Relaxed structures from a DFT study of an O vacancy holding one H in amorphous In-Ga-Zn oxide (In:Ga:Zn = 4:1:1)

They can include metastable forms and reference structures, such as a clean host or a free molecule. Learned potentials proposed many of the starting structures, and made any amorphous part.

A periodic cell (Ga12HIn48O101Zn12, charge +1), relaxed in r2SCAN:
174
Lattice="13.1745 0 0 0 13.1745 0 0 0 13.1745" pbc="T T T"
O 6.983 9.464 0.091
In 7.777 0.275 0.198
In 10.327 3.824 0.314
In 5.62 11.049 0.33
Zn 3.623 8.676 0.356
O 1.207 12.726 0.434
Ga 2.898 0.222 0.458
Ga 10.941 7.208 0.528
O 7.819 6.614 0.614
O 12.751 7.256 0.741
O 1.376 3.445 0.802
O 4.888 7.14 0.861
Ga 6.581 7.932 0.943
Ga 10.7 10.71 0.866
O 6.249 1.786 1.089
In 0.542 5.435 1.209
O 12.608 10.372 1.201
O 2.082 9.712 1.286
O 8.976 1.601 1.364
O 3.506 1.693 1.377
Zn 12.98 2.521 1.383
O 4.047 12.245 1.362
O 11.199 12.466 1.409
O 3.821 4.707 1.504
O 6.973 12.238 1.747
O 11.992 4.301 1.805
O 4.755 9.748 1.876
O 9.227 4.33 2.035
In 0.011 12.372 2.116
Zn 5.398 0.331 2.182
In 7.595 3.007 2.154
Ga 2.861 3.216 2.171
O 10.207 7.25 2.214
In 0.418 8.647 2.188
O 1.554 6.747 2.406
O 9.662 10.212 2.355
Ga 3.206 10.85 2.388
In 10.443 0.818 2.552
In 5.088 5.897 2.622
O 12.631 1.185 2.735
In 8.415 6.296 2.654
O 6.789 7.756 2.799
Zn 8.288 11.475 2.998
O 6.812 4.901 3.196
O 1.783 12.001 3.159
Ga 10.296 8.765 3.308
O 1.49 3.191 3.488
In 10.792 4.274 3.579
O 12.081 8.847 3.635
O 4.145 3.359 3.749
O 4.217 7.433 3.795
In 5.54 9.249 3.751
O 4.871 0.415 4.048
Ga 2.324 7.122 3.977
O 7.17 2.319 4.097
O 10.295 2.286 4.062
O 9.488 12.781 4.083
O 1.547 8.761 4.191
O 3.931 10.835 4.215
O 6.97 10.793 4.348
Ga 5.355 2.189 4.48
O 9.389 5.549 4.516
In 13.075 2.09 4.599
O 9.197 8.354 4.697
In 2.76 12.878 4.784
O 12.379 4.034 4.92
In 2.59 3.802 5.14
O 2.708 5.854 5.209
In 8.795 1.419 5.288
Zn 2.467 9.969 5.332
In 7.671 4.695 5.354
Zn 12.649 8.613 5.433
In 5.821 12.161 5.52
O 12.542 0.297 5.587
O 1.792 1.386 5.732
O 6.061 8.435 5.727
In 10.863 12.159 5.65
In 4.664 6.74 5.755
In 7.973 9.556 5.871
Zn 9.737 7.022 6.127
O 5.08 2.468 6.25
O 5.849 5.161 6.16
O 11.775 10.363 6.258
O 1.654 11.64 6.264
O 7.148 0.439 6.423
Zn 12.189 5.215 6.373
O 11.694 7.145 6.434
O 4.14 12.963 6.499
O 8.29 3.077 6.556
O 9.23 11.085 6.579
O 9.885 0.47 6.878
O 0.952 8.646 6.897
O 3.686 9.831 6.902
Ga 0.523 0.535 7.131
O 2.646 3.666 7.169
O 8.445 5.824 7.177
O 6.586 10.877 7.226
In 3.468 1.783 7.412
O 3.696 7.219 7.462
O 9.062 8.528 7.479
In 0.245 10.568 7.548
In 6.603 2.218 7.615
O 0.575 5.496 7.591
In 5.508 9.113 7.725
In 3.187 11.722 7.834
O 12.751 1.992 7.9
In 8.164 12.386 7.856
O 11.273 4.645 8.03
Zn 6.339 5.512 8.016
Ga 2.57 8.61 8.012
In 10.331 10.061 8.166
In 9.279 4.222 8.271
In 2.644 5.473 8.303
In 12.913 7.335 8.27
O 12.719 12.442 8.262
O 2.07 0.498 8.373
In 11.001 0.973 8.537
O 6.483 7.41 8.588
In 13.084 3.846 8.824
O 12.182 9.353 8.87
O 1.979 10.254 8.864
O 4.884 1.859 9.023
O 7.066 3.784 9.008
H 7.081 0.074 9.204
O 9.485 2.313 9.175
O 4.606 5.36 9.182
O 1.767 7.353 9.205
In 8.538 7.471 9.181
O 9.806 11.961 9.174
O 4.445 9.032 9.538
O 4.026 12.194 9.735
O 1.706 4.293 9.838
O 9.257 5.656 10.025
O 9.738 9.117 10.166
Zn 12.944 12.127 10.17
In 5.26 3.727 10.302
O 12.389 6.965 10.391
In 5.263 7.232 10.375
In 2.33 0.454 10.472
O 11.677 0.571 10.527
In 5.523 0.262 10.566
In 3.196 10.37 10.603
Zn 11.132 5.495 10.748
In 8.278 2.417 10.827
O 12.101 3.747 10.751
In 11.812 9.007 10.991
O 1.505 11.809 11.023
O 7.505 7.717 11.086
In 1.371 7.163 11.226
In 10.18 12.313 11.233
O 0.953 1.78 11.341
O 6.25 2.125 11.356
Ga 12.275 2.042 11.457
O 11.95 11.099 11.492
O 5.9 5.477 11.572
O 0.744 9.072 11.628
O 8.924 0.687 11.709
O 3.536 7.392 11.72
In 1.753 3.64 11.803
In 8.045 5.763 11.908
O 3.73 0.709 12.001
O 3.863 3.629 11.954
In 8.635 9.306 12.01
O 6.399 12.393 12.119
O 8.568 3.773 12.333
O 3.941 10.264 12.449
O 1.658 5.625 12.555
O 10.444 5.796 12.628
In 4.019 5.616 12.777
In 0.829 10.77 12.789
O 9.328 11.212 12.791
O 10.571 8.84 12.878
Zn 4.839 2.257 12.998
O 11.633 2.225 13.151

A periodic cell (Ga12HIn48O101Zn12, charge +1), relaxed in HSE06:
174
Lattice="13.1745 0 0 0 13.1745 0 0 0 13.1745" pbc="T T T"
O 7.009 9.457 0.099
In 7.773 0.25 0.203
In 10.341 3.861 0.297
In 5.632 11.032 0.326
Ga 2.914 0.217 0.449
Zn 3.63 8.677 0.371
O 1.228 12.711 0.432
Ga 10.942 7.226 0.531
O 7.775 6.56 0.603
O 1.38 3.474 0.816
O 12.738 7.261 0.781
O 4.898 7.14 0.857
Ga 6.592 7.924 0.938
Ga 10.715 10.73 0.887
O 6.26 1.768 1.083
In 0.542 5.452 1.2
O 12.62 10.387 1.204
O 3.498 1.704 1.345
O 2.086 9.716 1.293
O 4.054 12.236 1.349
O 8.972 1.534 1.374
Zn 12.968 2.554 1.39
O 3.852 4.715 1.508
O 11.226 12.472 1.452
O 6.981 12.21 1.741
O 11.988 4.331 1.811
O 4.774 9.751 1.874
O 9.222 4.288 2.009
In 0.034 12.402 2.11
Zn 5.422 0.298 2.187
In 7.624 2.943 2.18
Ga 2.875 3.22 2.163
O 10.144 7.284 2.182
In 0.42 8.654 2.194
O 1.578 6.76 2.368
O 9.677 10.226 2.366
Ga 3.209 10.851 2.385
In 10.442 0.807 2.581
In 5.131 5.902 2.613
In 8.412 6.242 2.613
O 12.632 1.208 2.746
O 6.794 7.732 2.793
Zn 8.292 11.477 3.021
O 6.825 4.871 3.217
O 1.789 12.024 3.158
Ga 10.283 8.763 3.308
O 1.534 3.182 3.517
In 10.785 4.247 3.576
O 12.071 8.81 3.623
O 4.169 3.326 3.726
In 5.548 9.245 3.747
O 4.238 7.421 3.786
Ga 2.343 7.114 3.94
O 10.205 2.296 4.03
O 4.854 0.368 4.053
O 7.147 2.175 4.051
O 9.504 12.778 4.115
O 1.533 8.726 4.203
O 3.905 10.787 4.2
O 6.957 10.799 4.371
Ga 5.352 2.143 4.464
O 9.4 5.557 4.469
In 13.143 2.087 4.6
O 9.216 8.399 4.732
In 2.765 12.846 4.8
O 12.353 3.987 4.919
In 2.67 3.811 5.129
O 2.727 5.851 5.171
In 8.777 1.421 5.299
Zn 2.465 9.939 5.343
In 7.695 4.78 5.378
Zn 12.646 8.616 5.429
O 12.532 0.33 5.607
In 5.837 12.171 5.553
O 6.052 8.453 5.733
In 10.868 12.18 5.683
O 1.799 1.349 5.752
In 4.648 6.767 5.757
In 7.973 9.578 5.89
O 5.854 5.207 6.148
Zn 9.758 7.064 6.142
O 5.058 2.45 6.225
O 11.78 10.386 6.26
O 1.663 11.613 6.265
Zn 12.188 5.194 6.37
O 11.712 7.138 6.444
O 7.145 0.447 6.463
O 8.249 3.104 6.513
O 4.14 12.937 6.505
O 9.232 11.099 6.605
O 9.88 0.488 6.896
O 0.955 8.656 6.92
O 3.689 9.821 6.925
Ga 0.515 0.544 7.148
O 2.671 3.669 7.147
O 8.479 5.846 7.147
O 6.594 10.875 7.24
In 3.462 1.779 7.412
O 3.66 7.194 7.454
O 9.047 8.554 7.507
In 6.582 2.256 7.589
O 0.554 5.489 7.614
In 0.245 10.565 7.551
In 5.512 9.124 7.731
In 3.173 11.717 7.836
O 12.756 1.984 7.948
In 8.168 12.395 7.878
O 11.247 4.575 7.992
Zn 6.288 5.527 8.018
Ga 2.58 8.608 8.039
In 10.327 10.074 8.178
In 9.25 4.245 8.269
In 2.618 5.455 8.309
In 12.923 7.346 8.266
O 12.741 12.434 8.261
O 2.08 0.503 8.387
In 10.982 1.031 8.542
O 6.473 7.419 8.604
In 13.058 3.852 8.835
O 12.17 9.362 8.865
O 1.987 10.257 8.882
O 4.894 1.871 9.002
O 7.029 3.83 8.956
H 7.079 0.046 9.233
O 9.422 2.324 9.156
O 4.569 5.363 9.197
O 1.762 7.344 9.216
In 8.524 7.504 9.204
O 9.796 11.955 9.186
O 4.424 9.016 9.527
O 4.037 12.198 9.724
O 1.693 4.253 9.827
O 9.246 5.685 10.003
O 9.737 9.134 10.176
Zn 12.94 12.136 10.166
In 5.263 3.732 10.29
O 12.379 6.981 10.368
In 5.228 7.219 10.364
In 2.316 0.457 10.478
O 11.657 0.594 10.519
In 5.525 0.266 10.56
In 3.231 10.4 10.598
O 12.061 3.746 10.729
Zn 11.12 5.518 10.747
In 8.29 2.388 10.848
In 11.807 9.015 10.981
O 1.513 11.811 11.028
O 7.521 7.726 11.101
In 1.368 7.177 11.227
In 10.184 12.31 11.226
O 6.256 2.135 11.323
O 0.952 1.795 11.354
Ga 12.275 2.058 11.452
O 5.897 5.486 11.549
O 11.953 11.109 11.481
O 8.91 0.658 11.712
O 3.529 7.363 11.723
O 0.707 9.058 11.66
In 1.769 3.646 11.802
O 3.873 3.643 11.949
In 8.029 5.763 11.886
O 3.724 0.711 11.981
In 8.657 9.309 12.022
O 6.375 12.405 12.13
O 8.615 3.792 12.279
O 3.978 10.233 12.429
O 1.624 5.622 12.53
O 10.454 5.816 12.63
In 4.032 5.615 12.784
In 0.814 10.77 12.782
O 9.361 11.211 12.793
O 10.583 8.842 12.864
Zn 4.847 2.253 12.995
O 11.637 2.268 13.142

A periodic cell (Ga12HIn48O101Zn12, charge -1), relaxed in r2SCAN:
174
Lattice="13.1745 0 0 0 13.1745 0 0 0 13.1745" pbc="T T T"
In 7.736 0.346 0.13
O 7.021 9.486 0.079
In 10.314 3.785 0.277
Zn 3.636 8.682 0.304
In 5.643 11.088 0.299
Ga 2.865 0.213 0.502
Ga 10.944 7.185 0.495
O 1.172 12.722 0.451
O 7.848 6.62 0.575
O 12.748 7.222 0.73
O 1.392 3.416 0.79
O 4.908 7.14 0.833
Ga 10.723 10.687 0.821
Ga 6.605 7.936 0.895
O 6.238 1.811 1.085
O 12.628 10.355 1.148
In 0.541 5.398 1.218
O 8.97 1.615 1.333
O 2.107 9.708 1.255
Zn 12.994 2.488 1.353
O 4.049 12.222 1.371
O 11.211 12.436 1.39
O 3.495 1.631 1.513
O 3.808 4.716 1.578
O 6.983 12.276 1.696
O 11.987 4.261 1.789
O 4.784 9.729 1.835
O 9.22 4.311 2
In 0.435 8.638 2.132
In 0.012 12.323 2.128
Zn 5.342 0.388 2.172
In 7.577 3 2.178
Ga 2.882 3.2 2.212
O 10.217 7.221 2.188
O 9.666 10.174 2.29
O 1.531 6.735 2.403
Ga 3.234 10.824 2.372
In 10.438 0.793 2.509
In 5.123 5.93 2.604
In 8.42 6.269 2.637
O 12.634 1.157 2.71
O 6.784 7.712 2.756
Zn 8.293 11.458 2.924
O 6.81 4.885 3.161
O 1.802 11.975 3.159
Ga 10.312 8.746 3.266
O 1.455 3.252 3.46
In 10.776 4.24 3.551
O 12.095 8.862 3.588
In 5.545 9.204 3.717
O 4.195 7.42 3.775
O 4.135 3.277 3.883
O 10.277 2.253 4.021
Ga 2.312 7.105 3.969
O 9.525 12.731 4.027
O 4.914 0.424 4.061
O 7.183 2.392 4.171
O 1.544 8.752 4.17
O 7.006 10.711 4.244
O 3.976 10.807 4.195
O 9.363 5.49 4.496
In 13.067 2.072 4.566
Ga 5.38 2.164 4.653
O 9.217 8.31 4.652
In 2.766 12.903 4.772
O 12.345 4.003 4.914
In 2.521 3.769 5.162
O 2.693 5.829 5.192
In 8.808 1.359 5.284
Zn 2.479 9.959 5.305
In 7.672 4.571 5.371
Zn 12.685 8.627 5.391
In 5.819 12.075 5.43
O 12.573 0.283 5.567
In 10.872 12.144 5.634
O 1.793 1.436 5.668
In 4.663 6.667 5.721
O 6.072 8.334 5.662
In 7.979 9.509 5.816
Zn 9.747 6.979 6.095
O 5.853 5.106 6.152
O 11.81 10.361 6.223
O 1.675 11.611 6.198
O 7.258 0.215 6.277
Zn 12.2 5.215 6.343
O 11.717 7.147 6.37
O 5.269 2.37 6.469
O 4.165 12.957 6.455
O 8.347 3 6.614
O 9.247 11.031 6.561
O 9.937 0.455 6.833
O 0.973 8.655 6.883
O 3.683 9.818 6.878
O 6.548 10.727 7.042
Ga 0.536 0.568 7.119
O 8.469 5.787 7.134
O 2.688 3.661 7.182
O 3.708 7.219 7.421
O 9.088 8.495 7.446
In 3.538 1.796 7.482
O 0.604 5.489 7.532
In 0.27 10.582 7.531
In 5.489 9.023 7.658
In 6.843 1.944 7.828
In 3.196 11.73 7.787
O 12.752 2.015 7.889
In 8.094 12.215 7.878
O 11.304 4.742 8.043
Zn 6.329 5.423 8.024
Ga 2.595 8.628 8.025
In 10.361 10.048 8.132
In 12.928 7.326 8.228
O 12.761 12.453 8.239
O 2.074 0.447 8.28
In 9.318 4.231 8.259
In 2.647 5.485 8.287
In 11.008 0.913 8.521
O 6.478 7.356 8.567
In 13.084 3.867 8.822
O 12.205 9.332 8.83
O 1.994 10.286 8.86
O 7.044 3.834 9.078
In 8.531 7.466 9.149
O 9.973 12.014 9.098
O 9.636 2.385 9.211
O 4.573 5.362 9.196
O 1.768 7.367 9.178
H 7.23 11.89 9.428
O 4.149 1.926 9.502
O 4.402 8.999 9.485
O 4.157 12.207 9.644
O 1.64 4.466 9.884
O 9.275 5.68 10.008
O 9.758 9.137 10.124
Zn 13.091 12.242 10.16
In 5.779 0.253 10.306
In 5.188 3.704 10.323
In 2.58 0.632 10.399
O 12.403 6.973 10.366
In 5.236 7.207 10.351
O 11.734 0.578 10.519
In 3.283 10.472 10.562
In 8.253 2.43 10.736
Zn 11.143 5.507 10.73
O 12.122 3.771 10.756
In 11.846 9.026 10.954
O 1.647 11.936 11.006
O 7.513 7.723 11.057
O 0.995 1.812 11.25
In 1.376 7.137 11.199
In 10.23 12.323 11.177
O 6.245 2.114 11.341
Ga 12.32 2.058 11.425
O 12.048 11.126 11.436
O 8.919 0.683 11.635
O 5.879 5.487 11.578
O 0.753 9.057 11.632
O 3.528 7.376 11.718
In 1.761 3.654 11.794
In 8.028 5.744 11.868
O 3.855 3.642 12.034
In 8.65 9.31 11.962
O 3.729 0.682 12.132
O 6.376 12.453 12.072
O 8.576 3.759 12.277
O 4.025 10.24 12.397
O 1.666 5.634 12.585
O 10.459 5.765 12.611
In 0.833 10.818 12.702
O 9.393 11.194 12.717
In 4.008 5.609 12.81
O 10.59 8.815 12.832
Zn 4.843 2.152 12.926
O 11.65 2.204 13.119

A periodic cell (Ga12HIn48O101Zn12, charge -1), relaxed in HSE06:
174
Lattice="13.1745 0 0 0 13.1745 0 0 0 13.1745" pbc="T T T"
In 7.725 0.335 0.135
O 7.043 9.483 0.078
In 10.328 3.831 0.258
Zn 3.646 8.693 0.315
In 5.656 11.079 0.283
Ga 2.877 0.211 0.492
Ga 10.947 7.205 0.5
O 1.189 12.71 0.45
O 7.814 6.578 0.562
O 1.39 3.45 0.799
O 4.918 7.142 0.824
O 12.74 7.237 0.769
Ga 10.741 10.71 0.844
Ga 6.617 7.933 0.886
O 6.245 1.802 1.089
In 0.54 5.422 1.206
O 12.642 10.374 1.154
O 2.116 9.71 1.269
O 8.95 1.549 1.364
Zn 12.979 2.528 1.363
O 4.055 12.217 1.355
O 11.235 12.445 1.439
O 3.492 1.643 1.485
O 3.827 4.724 1.576
O 6.983 12.252 1.683
O 11.986 4.298 1.799
O 4.806 9.735 1.829
O 9.222 4.273 1.977
In 0.44 8.65 2.142
In 0.035 12.357 2.127
Zn 5.356 0.362 2.174
In 7.597 2.954 2.204
Ga 2.889 3.205 2.197
O 10.162 7.246 2.164
O 9.681 10.184 2.299
O 1.555 6.747 2.371
Ga 3.244 10.826 2.369
In 10.432 0.785 2.543
In 5.152 5.933 2.585
In 8.414 6.221 2.598
O 12.631 1.185 2.72
O 6.795 7.699 2.744
Zn 8.291 11.455 2.938
O 6.814 4.862 3.143
O 1.813 12.005 3.158
Ga 10.3 8.742 3.268
O 1.489 3.243 3.476
In 10.769 4.212 3.549
O 12.087 8.828 3.579
In 5.556 9.198 3.708
O 4.221 7.403 3.765
O 4.155 3.248 3.873
Ga 2.334 7.101 3.935
O 10.197 2.26 4.004
O 4.929 0.395 4.067
O 9.534 12.725 4.057
O 7.176 2.361 4.178
O 1.54 8.725 4.179
O 3.962 10.768 4.178
O 6.997 10.71 4.262
O 9.353 5.475 4.457
In 13.127 2.068 4.569
Ga 5.383 2.135 4.66
O 9.236 8.345 4.686
In 2.768 12.88 4.791
O 12.326 3.962 4.911
In 2.579 3.781 5.143
O 2.709 5.83 5.16
In 8.799 1.355 5.309
Zn 2.484 9.939 5.309
In 7.682 4.581 5.376
Zn 12.667 8.627 5.394
In 5.834 12.076 5.454
O 12.582 0.299 5.572
O 1.809 1.414 5.678
In 4.657 6.679 5.722
O 6.062 8.342 5.664
In 10.877 12.159 5.66
In 7.981 9.521 5.834
O 5.861 5.13 6.128
Zn 9.745 6.996 6.11
O 11.813 10.38 6.225
O 1.681 11.589 6.2
O 7.27 0.198 6.315
Zn 12.201 5.198 6.337
O 11.72 7.136 6.382
O 4.163 12.922 6.449
O 5.255 2.332 6.477
O 8.312 2.997 6.617
O 9.247 11.038 6.596
O 9.963 0.476 6.83
O 0.969 8.659 6.904
O 3.681 9.808 6.894
O 6.546 10.712 7.048
Ga 0.526 0.568 7.132
O 8.475 5.772 7.104
O 2.705 3.671 7.151
O 3.685 7.201 7.414
In 3.518 1.803 7.486
O 9.078 8.505 7.474
In 0.271 10.578 7.532
O 0.583 5.487 7.551
In 5.485 9.02 7.658
In 6.83 1.94 7.841
In 3.186 11.725 7.788
O 12.75 1.998 7.93
In 8.079 12.195 7.914
O 11.283 4.684 8.008
Zn 6.318 5.426 8.012
Ga 2.6 8.625 8.043
In 10.358 10.061 8.147
In 12.934 7.336 8.223
O 12.776 12.441 8.239
O 2.079 0.446 8.281
In 9.297 4.234 8.258
In 2.624 5.469 8.287
In 10.989 0.933 8.534
O 6.471 7.36 8.585
In 13.059 3.865 8.821
O 12.195 9.34 8.823
O 2.001 10.288 8.871
O 7.012 3.834 9.061
O 9.982 12.038 9.107
O 9.585 2.381 9.202
O 4.548 5.356 9.19
O 1.767 7.356 9.187
In 8.521 7.501 9.177
O 4.125 1.941 9.499
O 4.382 8.988 9.473
H 7.27 11.794 9.453
O 4.166 12.215 9.632
O 1.636 4.405 9.855
O 9.263 5.7 9.984
O 9.763 9.171 10.131
Zn 13.089 12.254 10.157
In 5.778 0.274 10.295
In 5.176 3.708 10.312
O 12.396 6.992 10.344
In 5.18 7.186 10.319
In 2.574 0.644 10.398
O 11.724 0.598 10.525
In 3.308 10.499 10.556
O 12.096 3.774 10.734
Zn 11.133 5.528 10.723
In 8.251 2.418 10.755
In 11.841 9.04 10.943
O 1.655 11.943 11.007
O 7.554 7.735 11.075
In 1.37 7.163 11.2
In 10.232 12.334 11.176
O 0.996 1.826 11.271
O 6.24 2.138 11.333
Ga 12.322 2.077 11.424
O 12.053 11.139 11.431
O 5.867 5.511 11.548
O 8.908 0.675 11.648
O 3.515 7.358 11.717
O 0.724 9.058 11.655
In 1.769 3.666 11.787
In 8.004 5.749 11.843
O 3.855 3.665 12.03
In 8.676 9.321 11.975
O 3.723 0.69 12.119
O 6.364 12.466 12.062
O 8.612 3.787 12.233
O 4.058 10.221 12.373
O 1.629 5.637 12.552
O 10.483 5.787 12.61
In 0.808 10.83 12.691
O 9.432 11.199 12.72
In 4.011 5.617 12.811
O 10.604 8.819 12.819
Zn 4.842 2.155 12.927
O 11.65 2.255 13.112

A periodic cell (Ga12HIn48O101Zn12, charge +1), relaxed in r2SCAN:
174
Lattice="13.1745 0 0 0 13.1745 0 0 0 13.1745" pbc="T T T"
O 7.038 9.476 0.139
In 7.793 0.296 0.16
In 10.329 3.821 0.283
Zn 3.638 8.686 0.329
In 5.654 11.052 0.345
O 1.2 12.73 0.446
Ga 2.892 0.205 0.484
Ga 10.948 7.208 0.507
O 7.825 6.584 0.599
O 12.756 7.255 0.727
O 1.391 3.447 0.794
O 4.894 7.149 0.841
Ga 10.728 10.707 0.836
Ga 6.603 7.913 0.914
O 6.252 1.798 1.089
In 0.545 5.431 1.22
O 2.105 9.726 1.247
O 12.633 10.366 1.179
O 8.967 1.612 1.348
O 3.499 1.675 1.426
Zn 13 2.515 1.365
O 4.067 12.236 1.372
O 11.235 12.463 1.353
O 3.834 4.698 1.553
O 6.992 12.264 1.73
O 11.992 4.292 1.782
O 4.762 9.737 1.876
O 9.231 4.316 2.008
In 0.027 12.345 2.124
Zn 5.392 0.364 2.182
In 7.575 3.02 2.159
Ga 2.871 3.209 2.207
O 10.211 7.227 2.195
In 0.44 8.653 2.159
O 9.692 10.197 2.32
O 1.556 6.755 2.402
Ga 3.229 10.838 2.385
In 10.473 0.815 2.482
In 5.108 5.928 2.615
O 12.655 1.168 2.71
In 8.419 6.275 2.657
O 6.781 7.713 2.776
Zn 8.308 11.458 2.96
O 6.808 4.894 3.139
O 1.81 11.976 3.162
Ga 10.313 8.748 3.281
O 1.457 3.229 3.461
In 10.794 4.275 3.551
O 12.098 8.826 3.616
In 5.558 9.204 3.735
O 4.214 7.43 3.798
O 4.129 3.3 3.871
O 4.89 0.456 4.047
O 10.341 2.268 4.017
Ga 2.321 7.137 3.976
O 9.555 12.755 4.008
O 1.585 8.8 4.148
O 7.187 2.474 4.185
O 3.993 10.864 4.227
O 7.009 10.709 4.285
O 9.354 5.481 4.524
In 13.044 2.077 4.58
Ga 5.374 2.185 4.631
O 9.204 8.321 4.662
In 2.796 12.908 4.757
O 12.377 4.03 4.899
In 2.509 3.812 5.144
In 8.849 1.392 5.219
O 2.679 5.863 5.207
In 7.638 4.532 5.334
Zn 2.482 9.99 5.316
Zn 12.638 8.604 5.425
In 5.791 12.073 5.409
O 12.547 0.267 5.564
In 10.87 12.122 5.589
O 1.797 1.403 5.669
In 4.662 6.702 5.747
O 6.067 8.4 5.72
In 7.984 9.526 5.847
O 7.245 0.269 6.071
O 5.824 5.099 6.116
Zn 9.704 6.979 6.089
O 11.796 10.353 6.236
O 1.653 11.665 6.24
Zn 12.188 5.218 6.341
O 11.673 7.133 6.416
O 5.232 2.381 6.459
O 9.251 11.06 6.549
O 4.173 12.96 6.473
O 8.361 2.975 6.646
O 9.924 0.474 6.859
O 0.967 8.626 6.878
O 3.685 9.819 6.882
Ga 0.608 0.481 7.044
O 8.35 5.788 7.118
O 2.663 3.657 7.163
O 6.597 10.843 7.193
In 3.492 1.792 7.46
O 3.699 7.196 7.452
O 9.073 8.495 7.46
In 0.267 10.54 7.53
O 0.57 5.475 7.561
In 6.781 1.86 7.717
In 5.51 9.094 7.706
O 12.831 1.96 7.842
In 3.214 11.718 7.809
In 8.141 12.399 7.76
O 11.27 4.637 7.995
Zn 6.335 5.469 7.969
Ga 2.601 8.609 8.036
In 10.333 10.056 8.139
In 9.278 4.316 8.241
In 12.92 7.323 8.247
O 2.079 0.426 8.296
In 2.638 5.467 8.287
O 12.769 12.412 8.258
H 9.108 1.9 8.401
In 11.198 0.767 8.459
O 6.475 7.388 8.591
In 13.08 3.821 8.793
O 12.178 9.336 8.841
O 1.979 10.27 8.854
O 9.647 2.272 9.123
O 7.113 3.621 9.107
O 4.633 5.31 9.13
O 9.823 11.996 9.124
O 1.76 7.344 9.189
In 8.517 7.524 9.2
O 4.229 1.849 9.463
O 4.367 8.985 9.483
O 4.128 12.14 9.684
O 1.659 4.37 9.854
O 9.258 5.686 9.983
O 9.734 9.16 10.15
Zn 13.072 12.159 10.19
In 5.176 3.683 10.309
In 5.223 7.196 10.341
In 2.469 0.619 10.387
O 12.389 6.977 10.382
O 11.726 0.558 10.511
In 5.456 0.262 10.649
In 3.22 10.41 10.591
O 12.035 3.721 10.686
Zn 11.139 5.506 10.74
In 8.182 2.441 10.768
In 11.833 9.027 10.965
O 1.623 11.918 11.026
O 7.51 7.735 11.1
In 1.372 7.164 11.214
In 10.205 12.335 11.193
O 0.973 1.815 11.287
Ga 12.296 2.046 11.433
O 6.201 2.105 11.385
O 5.882 5.468 11.55
O 11.998 11.117 11.458
O 8.913 0.724 11.625
O 0.776 9.098 11.594
O 3.533 7.368 11.701
In 1.748 3.667 11.804
In 8.025 5.761 11.882
O 3.844 3.646 12.012
In 8.646 9.333 12.006
O 3.751 0.668 12.073
O 6.457 12.359 12.091
O 8.607 3.778 12.247
O 4.036 10.235 12.408
O 1.656 5.645 12.57
O 10.449 5.798 12.606
In 4.011 5.617 12.804
In 0.847 10.802 12.751
O 9.362 11.242 12.757
O 10.588 8.85 12.856
Zn 4.804 2.255 13.034
O 11.649 2.225 13.128
